Relaxed surfaces of Ba2ThS6 (P42/nmc)

Miller indices refer to the conventional cell with roughly a = 5.6 Å, c = 16.0 Å. A slab's termination, or an adsorbate's site, needn't be the most stable one. Unless it was free, the lattice is the bulk crystal's, which may come from another functional.

A (001) slab (4 Ba, 12 S and 2 Th atoms), relaxed in r2SCAN:
18
Lattice="5.5226 0 0 0 5.5226 0 0 0 29.2925" pbc="T T F"
S 0.336 4.142 7.865
S 2.425 4.142 7.865
Ba 4.142 1.381 8.519
S 1.381 1.381 10.152
Th 1.381 4.142 10.554
S 4.142 4.142 11.031
Ba 4.142 1.381 12.871
S 1.381 3.097 13.295
S 1.381 5.187 13.295
S 4.142 0.336 15.997
S 4.142 2.425 15.997
Ba 1.381 4.142 16.421
S 1.381 1.381 18.262
Th 4.142 1.381 18.738
S 4.142 4.142 19.141
Ba 1.381 4.142 20.774
S 3.097 1.381 21.427
S 5.187 1.381 21.427

A (110) slab (12 Ba, 36 S and 6 Th atoms), relaxed in r2SCAN:
54
Lattice="7.8102 0 0 0 16.1541 0 0 0 27.5153" pbc="T T F"
S 0.77 4.223 8.481
S 7.041 12.3 8.481
S 6.379 1.39 8.843
S 1.431 9.467 8.843
S 5.418 6.685 8.977
S 2.392 14.762 8.977
Th 6.275 4.062 9.819
Th 1.535 12.139 9.819
Ba 1.765 1.74 9.933
Ba 6.045 9.817 9.933
Ba 2.2 6.463 9.955
Ba 5.61 14.54 9.955
S 4.975 1.577 10.396
S 2.835 9.654 10.396
S 6.729 6.771 10.619
S 1.081 14.848 10.619
S 4.013 4.497 11.768
S 3.797 12.574 11.768
S 7.792 3.504 11.975
S 0.018 11.581 11.975
S 2.725 1.317 13.002
S 1.28 6.766 13
S 5.085 9.394 13.002
S 6.53 14.844 13
Ba 5.853 6.252 13.737
Ba 1.957 14.329 13.737
Ba 5.853 1.825 13.778
Th 2.106 4.039 13.758
Ba 1.957 9.903 13.778
Th 5.704 12.116 13.758
S 1.28 1.311 14.515
S 2.725 6.76 14.513
S 6.53 9.388 14.515
S 5.085 14.837 14.513
S 7.792 4.573 15.541
S 0.018 12.651 15.541
S 4.013 3.58 15.748
S 3.797 11.657 15.748
S 6.729 1.306 16.897
S 1.081 9.383 16.897
S 4.975 6.5 17.119
S 2.835 14.577 17.119
Ba 2.2 1.614 17.56
Ba 1.765 6.337 17.583
Ba 5.61 9.691 17.56
Ba 6.045 14.414 17.583
Th 6.275 4.015 17.697
Th 1.535 12.092 17.697
S 5.418 1.392 18.538
S 2.392 9.469 18.538
S 6.379 6.687 18.672
S 1.431 14.765 18.672
S 0.77 3.854 19.034
S 7.041 11.931 19.034

A (100) slab (8 Ba, 24 S and 4 Th atoms), relaxed in r2SCAN:
36
Lattice="5.5226 0 0 0 16.1541 0 0 0 26.1727" pbc="T T F"
S 1.381 14.82 8.148
S 0.328 9.519 8.682
S 2.433 9.519 8.682
S 4.142 4.56 8.759
Ba 1.381 6.429 9.029
Ba 1.381 1.703 9.125
Th 1.381 12.123 9.214
S 4.142 12.444 9.5
S 1.381 14.864 10.242
S 4.142 1.392 10.502
S 1.381 3.655 11.534
Th 4.142 4.133 11.481
Ba 4.142 9.927 11.587
S 3.096 6.821 11.689
S 5.188 6.821 11.689
S 1.381 11.603 11.862
Ba 4.142 14.336 11.894
S 4.142 1.379 12.583
S 1.381 14.775 13.59
Ba 1.381 1.818 14.279
S 4.142 4.551 14.31
S 0.334 9.333 14.484
S 2.427 9.333 14.484
Ba 1.381 6.227 14.586
S 4.142 12.499 14.638
Th 1.381 12.021 14.692
S 1.381 14.762 15.671
S 4.142 1.29 15.931
S 1.381 3.71 16.673
Th 4.142 4.032 16.959
Ba 4.142 14.452 17.048
Ba 4.142 9.725 17.144
S 1.381 11.594 17.414
S 3.089 6.635 17.491
S 5.195 6.635 17.491
S 4.142 1.334 18.025

A (210) slab (20 Ba, 60 S and 10 Th atoms), relaxed in r2SCAN with the first 36 atoms held:
90
Lattice="12.349 0 0 0 16.1541 0 0 0 29.3839" pbc="T T F"
S 7.726 9.408 12.373
S 3.554 1.331 12.539
Ba 6.792 1.819 12.84
S 0.617 3.609 12.84
Ba 6.792 6.258 12.84
S 0.617 11.686 12.84
Th 6.792 12.116 12.84
S 10.03 1.331 13.14
S 5.858 9.408 13.307
S 11.431 6.746 13.607
S 7.259 14.823 13.774
Th 10.497 4.039 14.075
S 4.322 4.468 14.075
Ba 10.497 9.896 14.075
S 4.322 12.545 14.075
Ba 10.497 14.336 14.075
S 1.385 14.823 14.375
S 9.563 6.746 14.542
S 2.786 9.408 14.842
S 10.964 1.331 15.009
Ba 1.852 1.819 15.309
S 8.027 3.609 15.309
Ba 1.852 6.258 15.309
S 8.027 11.686 15.309
Th 1.852 12.116 15.309
S 5.09 1.331 15.61
S 0.918 9.408 15.776
S 6.491 6.746 16.077
S 2.319 14.823 16.244
Th 5.557 4.039 16.544
S 11.732 4.468 16.544
Ba 5.557 9.896 16.544
S 11.732 12.545 16.544
Ba 5.557 14.336 16.544
S 8.795 14.823 16.845
S 4.623 6.746 17.011
S 7.824 1.327 8.332
S 8.791 6.695 8.338
S 10.928 3.906 8.663
Th 8.293 4.03 9.239
S 6.909 6.548 9.273
Ba 7.644 9.534 9.342
S 11.358 14.667 9.273
S 12.332 9.383 9.514
S 2.115 12.233 9.6
Ba 8.139 14.503 9.591
S 8.648 1.336 10.258
S 5.828 11.784 10.258
Ba 11.453 6.383 10.374
Th 11.959 12.055 10.38
Ba 11.841 1.702 10.507
S 2.797 1.415 10.584
S 10.562 9.535 10.641
S 5.8 3.768 10.728
S 3.859 6.749 10.881
S 12.163 14.782 11.21
Ba 3.116 9.981 11.46
Th 3.269 4.062 11.639
Ba 3.077 14.321 11.604
S 9.176 4.632 11.725
S 9.357 12.575 11.674
S 2.026 6.625 11.903
S 6.257 14.853 11.955
S 10.218 9.36 17.294
S 5.917 1.312 17.519
Ba 9.077 1.712 17.565
S 3.021 3.561 17.604
Ba 9.295 6.312 17.686
S 3.022 11.6 17.816
Th 9.334 12.08 17.963
S 12.259 1.507 18.146
S 8.434 9.373 18.396
S 1.546 6.74 18.614
S 6.571 12.304 18.698
S 9.389 14.88 18.847
Ba 0.234 14.433 18.855
S 6.879 4.397 18.979
Ba 0.586 9.821 18.986
Th 0.851 4.028 19.127
S 3.471 14.715 19.336
S 12.103 6.596 19.706
S 11.103 11.985 20.002
S 0.708 1.351 20.081
Ba 4.008 1.655 20.052
Ba 4.504 6.216 20.114
Th 4.352 12.156 20.091
S 4.859 9.43 20.375
S 2.629 4.118 21.152
S 3.032 9.998 21.258
S 4.323 14.757 21.255
